Relaxed structures: R3m NiS(10-11) on P42/mnm MgF2(100)

1 cell of NiS(10-11) on 2 of MgF2(100), with [1-10-1] along [01-1]; the film is strained by +3.5% and −3.1% in the plane and +0.1% along its normal. The learned potential PET-MAD placed the film on the substrate, for up to three pairs of terminations. DFT then relaxed up to 6 Å on each side of the interface, with the rest of the substrate held and the rest of the film rigid, and the same atoms of each slab alone.

The interface (32 F, 16 Mg, 12 Ni and 12 S atoms), relaxed in r2SCAN+rVV10:
72
Lattice="3.0267 4.5863 0 -3.0267 4.5863 0 0 0 43.2" pbc="T T F"
F -0.001 1.638 6.698
F -0.001 6.224 6.698
Mg -1.514 6.823 7.68
Mg 1.513 6.823 7.68
F 0 3.308 8.527
F 0 7.894 8.527
F -1.514 5.539 9.139
F 1.513 5.539 9.139
Mg -0.001 0.003 10.017
Mg -0.001 4.589 10.017
F -1.514 3.659 10.906
F 1.513 3.659 10.906
F 0 1.375 11.427
F 0 5.961 11.427
Mg -1.513 2.293 12.327
Mg 1.513 2.293 12.327
F 0 3.198 13.232
F 0 7.784 13.232
F -1.513 5.491 13.716
F 1.513 5.491 13.716
Mg 0 0 14.62
Mg 0 4.586 14.62
F -1.513 3.682 15.525
F 1.513 3.682 15.525
F 0 1.388 16.009
F 0 5.975 16.009
Mg -1.513 2.293 16.914
Mg 1.513 2.293 16.914
F 0 3.198 17.819
F 0 7.784 17.819
F -1.513 5.491 18.302
F 1.513 5.491 18.302
Mg 0 0 19.207
Mg 0 4.586 19.207
F -1.511 3.667 20.109
F 1.505 3.666 20.106
F -0.009 1.361 20.648
F -0.002 5.965 20.62
Mg -1.507 6.888 21.523
Mg 1.492 6.886 21.532
F -0.009 3.194 22.42
F -0.008 7.876 22.383
F -1.46 5.572 22.98
F 1.434 5.553 23.003
Mg -0.011 0.067 23.827
Mg -0.01 4.473 23.868
F 1.578 3.715 24.761
F -1.583 3.83 24.755
S -0.039 1.701 25.871
Ni -1.044 6.838 26.314
Ni -1.255 3.165 27.015
S -0.441 5.162 27.442
Ni 1.729 5.391 27.37
S -0.242 8.175 27.834
S -0.569 2.158 28.898
Ni -1.218 6.617 29.128
Ni 0.943 5.475 30.001
Ni 0.856 7.871 29.969
S 1.813 3.609 30.74
S -1.176 5.093 30.697
S 1.428 6.661 31.8
Ni 0.74 2.074 32.024
Ni -0.252 5.452 32.946
Ni -0.252 7.866 32.948
S 0.625 3.568 33.634
S -2.405 5.167 33.632
S 0.353 6.658 34.806
Ni -0.303 2.073 35.134
Ni 1.783 3.434 35.587
Ni -1.242 5.296 35.585
S -0.1 0.382 36.579
S -0.099 3.764 36.579

The strained slab of R3m NiS(10-11) alone (12 Ni and 12 S atoms), relaxed in r2SCAN+rVV10:
24
Lattice="3.0267 4.5863 0 -3.0267 4.5863 0 0 0 24" pbc="T T F"
S 1.52 6.658 6.504
Ni 0.17 2.074 7.776
S -1.294 5.2 8.15
Ni -2.139 3.257 8.236
S 1.734 3.532 8.151
Ni 0.887 5.475 8.237
S -1.014 2.072 9.733
Ni -1.589 6.659 9.865
Ni 0.603 5.458 10.911
Ni 0.603 7.859 10.911
S 1.514 3.587 11.482
S -1.513 5.144 11.483
S 1.228 6.659 12.667
Ni 0.54 2.073 12.891
Ni -0.452 5.45 13.814
Ni -0.452 7.864 13.816
S 0.425 3.567 14.501
S -2.605 5.166 14.5
S 0.153 6.656 15.673
Ni -0.503 2.071 16.002
Ni 1.583 3.433 16.455
Ni -1.442 5.295 16.453
S -0.299 3.763 17.446
S 2.727 4.967 17.447
